Relaxed structures: In(101) on N-ended Ta2N(11−21) (ε-Fe2N structure)

The metal film is strained to fit the substrate, and the learned potential PET-MAD placed it. DFT then relaxed the substrate's upper half and the film's two nearest planes, with the rest of the film rigid.

The strained film alone (44 In atoms), relaxed in r2SCAN+rVV10:
44
Lattice="-5.7922 7.0747 0 -8.6411 -7.0747 0 0 0 29.3568" pbc="T T F"
In -9.409 -5.479 15.18
In -10.82 -2.934 15.278
In -7.734 -2.046 15.446
In -2.094 -1.018 15.351
In -7.562 1.396 15.492
In -10.222 -0.003 15.571
In -9.665 3.603 15.648
In -6.536 -4.946 15.68
In -13.401 -1.149 15.653
In -5.058 -0.535 15.669
In -4.823 2.645 15.744
In -10.472 -4.808 18.117
In -7.653 -3.396 18.319
In -10.497 -1.669 18.272
In -7.646 -0.242 18.265
In -13.501 0.503 18.328
In -7.663 2.962 18.254
In -4.751 -2.254 18.38
In -1.856 -0.953 18.362
In -4.687 0.997 18.424
In -10.555 1.557 18.392
In -4.772 4.278 18.41
In -8.795 -4.729 21.079
In -5.912 -3.443 21.079
In -11.687 -2.8 21.079
In -3.029 -2.157 21.079
In -8.804 -1.514 21.079
In -5.921 -0.227 21.079
In -11.696 0.416 21.079
In -3.038 1.059 21.079
In -8.813 1.702 21.079
In -5.929 2.988 21.079
In -5.938 6.204 21.079
In -6.776 -5.11 23.778
In -9.668 -3.181 23.778
In -6.785 -1.895 23.778
In -12.56 -1.252 23.778
In -3.902 -0.608 23.778
In -9.677 0.035 23.778
In -1.019 0.678 23.778
In -6.794 1.321 23.778
In -3.91 2.607 23.778
In -9.686 3.251 23.778
In -6.802 4.537 23.778

The substrate's slab alone (24 N and 48 Ta atoms), relaxed in r2SCAN+rVV10:
72
Lattice="-5.7922 7.0747 0 -8.6411 -7.0747 0 0 0 29.3568" pbc="T T F"
N -6.779 -5.5 5.519
N -8.677 -3.132 5.5
N -5.354 1.575 5.519
N -7.253 3.943 5.5
Ta -8.921 -5.29 5.663
Ta -10.752 -2.985 5.675
Ta -12.839 -0.51 5.657
Ta -5.622 -0.51 5.657
Ta -7.496 1.785 5.663
Ta -9.327 4.09 5.675
Ta -6.596 -3.421 5.948
Ta -8.438 -1.02 5.875
Ta -10.44 1.327 5.938
Ta -3.223 1.327 5.938
Ta -5.172 3.654 5.948
Ta -7.014 6.055 5.875
N -12.303 -2.165 6.831
N -5.086 -2.165 6.831
Ta -6.912 -5.645 7.822
Ta -10.763 -0.922 7.803
Ta -3.546 -0.922 7.803
Ta -5.487 1.429 7.822
Ta -8.816 -3.296 7.852
Ta -7.391 3.779 7.852
N -8.65 -1.154 7.96
N -1.433 -1.154 7.96
Ta -4.582 -3.743 8.212
Ta -6.543 -1.389 8.199
Ta -8.465 0.986 8.215
Ta -1.248 0.986 8.215
Ta -3.157 3.332 8.212
Ta -5.119 5.686 8.199
N -8.388 -4.898 9.187
N -12.249 -0.181 9.187
N -5.033 -0.181 9.187
N -6.963 2.177 9.187
Ta -8.796 -1.299 10.134
Ta -10.774 1.079 10.131
Ta -3.557 1.079 10.131
Ta -7.371 5.775 10.134
Ta -6.922 -3.677 10.174
Ta -5.498 3.397 10.174
N -4.801 -3.883 10.395
N -3.377 3.191 10.395
Ta -11.806 -1.785 10.522
Ta -4.59 -1.785 10.522
Ta -13.756 0.546 10.533
Ta -6.539 0.546 10.533
Ta -9.88 -4.183 10.589
Ta -8.455 2.891 10.589
N -10.259 -0.491 11.439
N -3.042 -0.491 11.439
Ta -8.798 0.682 12.457
Ta -1.582 0.682 12.457
Ta -10.757 2.986 12.517
Ta -3.54 2.986 12.517
Ta -6.88 -1.68 12.587
Ta -5.456 5.395 12.587
Ta -7.863 -4.51 12.67
Ta -9.841 -2.197 12.656
Ta -6.438 2.565 12.67
Ta -8.416 4.878 12.656
N -8.11 -6.639 12.829
Ta -11.785 0.199 12.766
Ta -4.568 0.199 12.766
N -6.685 0.436 12.829
N -12 -1.968 12.854
N -4.783 -1.968 12.854
N -8.212 -2.793 13.6
N -10.312 1.35 13.597
N -3.096 1.35 13.597
N -6.787 4.282 13.6

The strained film alone (44 In atoms), relaxed in r2SCAN+rVV10:
44
Lattice="-5.7922 7.0747 0 -8.6411 -7.0747 0 0 0 29.3568" pbc="T T F"
In -7.647 -4.753 15.691
In -4.764 -3.467 15.691
In -10.539 -2.824 15.691
In -7.656 -1.538 15.691
In -13.431 -0.895 15.691
In -4.773 -0.251 15.691
In -10.548 0.392 15.691
In -1.89 1.035 15.691
In -7.665 1.678 15.691
In -4.781 2.964 15.691
In -7.673 4.894 15.691
In -8.633 -6.256 18.415
In -8.642 -3.041 18.415
In -5.759 -1.754 18.415
In -11.534 -1.111 18.415
In -2.875 -0.468 18.415
In -8.65 0.175 18.415
In -5.767 1.462 18.415
In -11.542 2.105 18.415
In -2.884 2.748 18.415
In -8.659 3.391 18.415
In -5.776 4.677 18.415
In -9.38 -4.655 21.165
In -6.496 -3.369 21.165
In -3.613 -2.083 21.165
In -9.388 -1.44 21.165
In -6.505 -0.153 21.165
In -12.28 0.49 21.165
In -3.622 1.133 21.165
In -9.397 1.776 21.165
In -6.514 3.062 21.165
In -3.63 4.349 21.165
In -6.522 6.278 21.165
In -7.361 -5.036 23.864
In -10.252 -3.107 23.864
In -7.369 -1.821 23.864
In -13.144 -1.178 23.864
In -4.486 -0.534 23.864
In -10.261 0.109 23.864
In -1.603 0.752 23.864
In -7.378 1.395 23.864
In -4.495 2.681 23.864
In -10.27 3.325 23.864
In -7.386 4.611 23.864
